Relaxed structures from a DFT study of these cases:
- an inhibitor layer of ethanol (bound by EtOH → C2H5O* + H*, opening a bond of the surface) on methylated amorphous SiO2 (a model of SiOCH), with 2.8 Si-CH3 and 1.4 OH per nm²
- a full inhibitor layer of ethanol (bound by EtOH → C2H5O* + H*, opening a bond of the surface) on methylated amorphous SiO2 (a model of SiOCH), with 2.8 Si-CH3 and 1.4 OH per nm²

They can include metastable forms and reference structures, such as a clean host or a free molecule. Learned potentials proposed many of the starting structures, and made any amorphous part.

A slab (C12H44O60Si29), relaxed in r2SCAN+rVV10 with the first 34 atoms held:
145
Lattice="12.0481 0 0 -0.1842 12.0409 0 0 0 30" pbc="T T F"
H 6.495 8.504 6
H 1.397 2.37 6.221
H 5.891 4.253 6.189
H 11.44 11.547 6.235
O 0.269 11.591 6.618
O 0.771 2.226 6.933
O 8.161 3.645 7.092
H 10.633 4.226 7.212
Si 6.606 3.958 7.436
Si 6.571 8.685 7.449
Si 0.771 0.764 7.654
O 7.192 10.182 7.744
H 2.94 4.14 7.884
Si 9.444 3.98 8.027
O 5.941 2.668 8.148
O 7.549 7.546 8.092
O 5.076 8.57 8.086
O 2.237 0.405 8.21
O 6.488 5.182 8.481
O 9.145 0.083 8.704
O 11.695 0.874 8.784
O 9.067 5.368 8.81
O 3.884 10.753 8.875
O 9.703 2.679 8.951
Si 7.654 6.183 8.968
Si 7.948 10.878 9.001
Si 3.326 0.06 9.346
Si 10.2 1.178 9.301
Si 4.285 9.267 9.312
O 8.806 9.659 9.647
O 2.968 8.441 9.835
O 6.863 11.426 10.101
O 5.329 9.28 10.562
O 2.308 11.819 10.685
Si 2.878 4.274 9.327
O 2.799 5.859 9.528
O 4.461 1.159 9.639
Si 5.295 2.532 9.625
O 1.595 3.573 10.039
O 4.249 3.71 9.991
O 7.474 6.423 10.556
Si 2.968 7.027 10.599
O 6.519 2.623 10.665
O 10.173 1.037 10.91
Si 9.313 9.562 11.19
O 4.429 6.92 11.308
O 10.826 10.059 11.445
O 11.446 3.235 11.478
Si 1.01 3.317 11.534
O 1.738 7.023 11.616
O 9.197 8.032 11.709
Si 7.076 11.453 11.73
Si 5.155 8.279 11.856
Si 10.244 2.277 11.956
Si 7.343 2.454 12.036
O 8.839 3.117 11.987
Si 7.895 7.083 11.966
Si 2.09 0.371 12.129
O 1.622 1.928 12.072
O 8.328 10.489 12.061
O 7.655 0.89 12.234
H 10.874 6.928 12.207
O 11.366 6.098 12.252
O 6.619 7.962 12.445
O 1.399 4.555 12.522
Si 0.882 6.1 12.63
O 0.66 11.524 12.634
O 5.891 11.02 12.741
Si 11.559 10.436 12.844
H 4.597 5.223 12.93
O 4.176 8.822 13.01
O 3.294 0.203 13.164
O 8.268 6.075 13.151
O 6.506 3.049 13.256
O 10.54 1.69 13.421
O 0.075 9.048 13.437
H 3.739 1.022 13.482
O 10.519 11.111 13.9
H 9.327 3.84 13.992
C 4.825 5.175 13.997
O 4.049 2.473 14.143
O 1.191 6.745 14.095
H 5.576 5.933 14.208
Si 5.36 3.461 14.333
Si 5.976 11.02 14.399
H 2.039 2.522 14.52
H 3.916 5.447 14.535
Si 10.591 0.551 14.564
Si 0.918 8.277 14.585
H 7.135 8.871 14.62
Si 3.875 9.086 14.577
O 9.558 4.42 14.724
Si 8.869 5.896 14.671
H 8.294 10.199 14.685
O 2.284 9.095 14.852
O 6.426 0.485 14.993
H 7.38 0.697 14.973
O 10.009 7.036 14.973
C 7.299 9.881 14.995
O 4.533 10.514 14.963
C 2.964 2.595 15.095
H 0.64 0.47 15.364
O 9.213 0.671 15.421
O 4.569 7.911 15.45
H 2.986 3.593 15.545
O 11.824 0.823 15.587
H 3.074 0.529 15.713
O 5.923 3.238 15.851
H 7.038 7.004 15.924
H 6.082 2.298 16.017
H 6.897 5.235 16.015
C 7.596 6.068 15.994
O 0.088 8.228 15.961
H 7.263 9.844 16.086
C 3.04 1.524 16.161
H 11.503 4.491 16.23
H 3.02 6.915 16.394
Si 10.732 7.492 16.376
H 0.812 5.594 16.495
C 4.031 7.282 16.61
H 2.164 1.596 16.81
H 3.929 1.646 16.78
H 4.663 6.412 16.807
H 9.569 9.591 16.783
C 9.15 0.699 16.865
H 8.335 2.697 16.934
C -0.077 5.154 16.964
H 8.121 6.053 16.955
H 8.225 0.185 17.137
H 10.091 2.619 17.083
H 9.99 0.133 17.273
O 11.046 6.195 17.307
C 9.16 2.125 17.362
C 9.747 8.686 17.367
H 3.359 9.07 17.616
H 8.781 8.285 17.674
C 4.014 8.216 17.8
H 0.981 3.583 17.973
H 5.018 8.587 18.008
C 0.303 4.404 18.217
H 10.305 8.962 18.264
H 9.069 2.139 18.451
H 11.465 3.986 18.697
H 3.647 7.691 18.685
H 0.799 5.065 18.929
